Crystal record: CoMnCr4Se8 (F-43m)

CoMnCr4Se8 was modelled from MgMnCr4Se8 (F-43m; itself a constructed crystal) by replacing Mg by Co.

Method
The geometry is from r2SCAN (our DFT code, 500 eV cutoff) under symmetry constraints. Values from the hybrid HSE06 (our DFT code) and PBEsol (our DFT code) follow a separate relaxation.

Computing times, on virtual CPUs of a shared Intel Xeon server
Method | k-points | One run
r2SCAN (our DFT code) | 5×5×5 | 4.4 min on 1 CPU
PBEsol (our DFT code) | 5×5×5 | 2.8 min on 1 CPU
mBEEF (VASP) | 5×5×5 | not given
r2SCAN (our DFT code, second run) | 5×5×5 | 2.6 min on 1 CPU
HSE06 (our DFT code) | 5×5×5 | 1.9 min on 16 CPUs
HSE06 (VASP) | 3×3×3 | not given
PBEsol+DMFT (w2dynamics) | 6×6×6 | not given
One run is the wall time to compute the 14-atom cell from scratch, at fixed geometry with those k-points, plus any analysis of its bands, orbitals and charges, which differs between methods. DMFT's k-points and times are for primitive cells, which can have fewer atoms, and one run covers its bands and all the iterations of its loop.

The formation energy's elemental references include antiferromagnetic fcc Mn. Bulk CoMnCr4Se8 was computed with parallel spins. At its relaxed geometry under PBEsol, the lower of two antiparallel starts ends about 40 meV per magnetic atom lower, so the moment, gap and stability given are not the ground state's. A review of the runs doubts the band gap and spin moment per atom from LDA (CP2K), as the run may have ended in a false, metastable or unconverged electronic or spin state.

Properties
Property | Method and value
Band gap (eV) | r2SCAN gives 0.45, HSE06 gives 1.19, PBEsol gives 0.00
Formation energy (eV/atom) | r2SCAN gives −0.800, HSE06 gives −0.914, PBEsol gives −0.365
Spin moment per atom (μB) | r2SCAN gives 1.43, HSE06 gives 1.43, PBEsol gives 1.28
Volume per atom (Å³) | r2SCAN gives 21.15, HSE06 gives 21.36, PBEsol gives 19.57

In r2SCAN the valence edge is mainly Se p; the conduction edge is mainly Co d. Local-orbital LDA in the program CP2K disagrees on the spin moment per atom, giving 0.00 μB. Dynamical mean-field theory (PBEsol+DMFT in w2dynamics; U = 7.3 eV and J = 0.88 eV on Co d; U = 4.5 eV and J = 0.7 eV on Cr d; U = 6 eV and J = 0.76 eV on Mn d; a static U of 3 eV on Se p) describes the paramagnet at 600 K. Such results depend on U and J, and a gap is typically 0.6 eV off. The paramagnet is an insulator, whose states are 35% Co and Cr and Mn d just below the gap and 65% just above. It has a gap of about 0.9 eV and unscreened d moments of up to 4.7 μB.

Stability
At 0 K, r2SCAN finds no imaginary vibration at the zone centre.

Structure
The crystal is cubic (F-43m). Its primitive cell in extended XYZ format, in Å:
14
Lattice="0 5.2905 5.2905 5.2905 0 5.2905 5.2905 5.2905 0" pbc="T T T"
Co 0 0 0
Cr 6.614 3.967 6.614
Cr 6.614 6.614 3.967
Cr 3.967 3.967 3.967
Cr 3.967 6.614 6.614
Mn 7.936 7.936 7.936
Se 4.081 6.5 4.081
Se 4.081 4.081 6.5
Se 6.5 6.5 6.5
Se 6.5 4.081 4.081
Se 3.883 1.407 3.883
Se 3.883 3.883 1.407
Se 1.407 1.407 1.407
Se 1.407 3.883 3.883